Relaxed surfaces of LiMg2Hf9N12 (P-3m1)

Miller indices refer to the conventional cell with roughly a = 6.3 Å, c = 7.8 Å. A slab's termination, or an adsorbate's site, needn't be the most stable one. Unless it was free, the lattice is the bulk crystal's, which may come from another functional.

A (10-11) slab (27 Hf, 3 Li, 6 Mg and 36 N atoms), relaxed in r2SCAN with the first 24 atoms held:
72
Lattice="6.3301 0 0 3.1651 9.4933 0 0 0 26.2329" pbc="T T F"
N 3.165 0 12.013
Hf 1.583 1.579 12.01
Hf 4.748 1.579 12.01
N 3.165 3.165 12.045
N 6.33 3.158 12.008
Hf 1.595 4.729 11.991
Hf 4.735 4.729 11.991
N 3.165 6.326 12.01
N 6.33 6.326 12.01
Hf 4.735 7.923 12.03
Hf 7.925 7.923 12.03
N 3.165 9.487 11.976
Hf 6.33 3.134 14.246
N 1.583 4.743 14.248
N 4.748 4.743 14.248
Mg 6.33 6.312 14.239
N 4.77 7.881 14.246
N 7.89 7.881 14.246
Li 3.165 9.49 14.248
Hf 6.33 9.49 14.248
N 1.605 1.605 14.251
N 4.725 1.605 14.251
Mg 3.165 3.173 14.257
Hf 3.165 6.352 14.25
N 3.165 3.162 7.439
N 6.33 3.161 7.473
N 3.165 6.327 7.454
N 6.33 6.329 7.504
N 3.165 9.487 7.504
N 6.33 9.491 7.461
Hf 4.747 7.906 7.643
Hf 7.913 7.906 7.643
Hf 1.594 1.594 7.659
Hf 4.736 1.594 7.659
Hf 1.594 4.732 7.66
Hf 4.736 4.732 7.66
N 1.562 1.558 9.746
N 4.769 1.558 9.746
N 4.751 7.907 9.742
N 7.91 7.907 9.742
Hf 3.165 0.027 9.779
Li 3.165 3.154 9.833
Hf 6.33 3.161 9.781
N 4.772 4.766 9.75
N 7.888 4.766 9.75
Hf 3.165 6.298 9.775
Mg 6.33 6.335 9.81
Mg 3.165 9.485 9.797
N 3.165 3.158 16.446
N 6.33 6.318 16.422
N 6.33 0.005 16.475
Hf 1.572 1.558 16.488
Hf 4.758 1.558 16.488
N 6.33 3.163 16.547
Hf 4.754 4.763 16.522
Hf 7.906 4.763 16.522
Hf 4.745 7.908 16.494
Hf 7.916 7.908 16.494
N 6.33 9.485 16.542
N 3.165 6.328 16.553
Mg 6.33 0.021 18.732
N 1.582 1.581 18.7
N 4.748 1.581 18.7
Mg 3.165 3.134 18.718
Hf 6.33 3.209 18.691
N 1.614 4.697 18.684
N 4.716 4.697 18.684
Hf 3.165 6.349 18.692
Li 6.33 6.326 18.708
N 4.714 7.944 18.697
N 7.947 7.944 18.697
Hf 6.33 9.423 18.683
